Relaxed surfaces of ErMn2Si2 (I4/mmm)

Miller indices refer to the conventional cell with roughly a = 3.9 Å, c = 10.4 Å. A slab's termination, or an adsorbate's site, needn't be the most stable one. Unless it was free, the lattice is the bulk crystal's, which may come from another functional.

A (001) slab (2 Er, 4 Mn and 4 Si atoms, net moment 0.1 μB), relaxed in RPBE with the first 6 atoms held:
10
Lattice="3.901 0 0 0 3.901 0 0 0 24.459" pbc="T T F"
Er 0 0 6.686
Si 1.951 1.951 7.55
Mn 1.951 0 8.993
Mn 0 1.951 8.993
Si 0 0 10.363
Er 1.951 1.951 11.596
Si 0 0 12.844
Mn 1.951 0 14.184
Mn 0 1.951 14.184
Si 1.951 1.951 15.448

A (001) slab with C added as an adsorbate (1 C, 4 Er, 8 Mn and 8 Si atoms, net moment 3.3 μB), relaxed in RPBE with the first 12 atoms held:
21
Lattice="3.901 3.901 0 -3.901 3.901 0 0 0 24.459" pbc="T T F"
Er 0 0 6.686
Er 0 3.901 6.686
Si -1.951 1.951 7.55
Si 1.951 1.951 7.55
Mn 0 1.951 8.993
Mn -1.951 3.901 8.993
Mn 1.951 3.901 8.993
Mn 0 5.852 8.993
Si 0 0 10.363
Si 0 3.901 10.363
Er -1.951 1.951 11.596
Er 1.951 1.951 11.596
Si 0 3.901 12.687
Si 0 0 12.943
Mn 0 2.019 14.249
Mn -1.882 3.901 14.249
Mn 1.883 3.901 14.249
Mn 0 5.784 14.249
C 0 3.901 14.64
Si -1.95 1.951 15.478
Si 1.951 1.951 15.478

A (001) slab (4 Er, 8 Mn and 8 Si atoms, net moment 0.2 μB), relaxed in RPBE with the first 12 atoms held:
20
Lattice="3.901 3.901 0 -3.901 3.901 0 0 0 24.459" pbc="T T F"
Er 0 0 6.686
Er 0 3.901 6.686
Si -1.951 1.951 7.55
Si 1.951 1.951 7.55
Mn 0 1.951 8.993
Mn -1.951 3.901 8.993
Mn 1.951 3.901 8.993
Mn 0 5.852 8.993
Si 0 0 10.363
Si 0 3.901 10.363
Er -1.951 1.951 11.596
Er 1.951 1.951 11.596
Si 0 0 12.845
Si 0 3.901 12.845
Mn 0 1.951 14.185
Mn -1.95 3.901 14.185
Mn 1.951 3.901 14.185
Mn 0 5.852 14.185
Si -1.95 1.951 15.449
Si 1.951 1.951 15.449
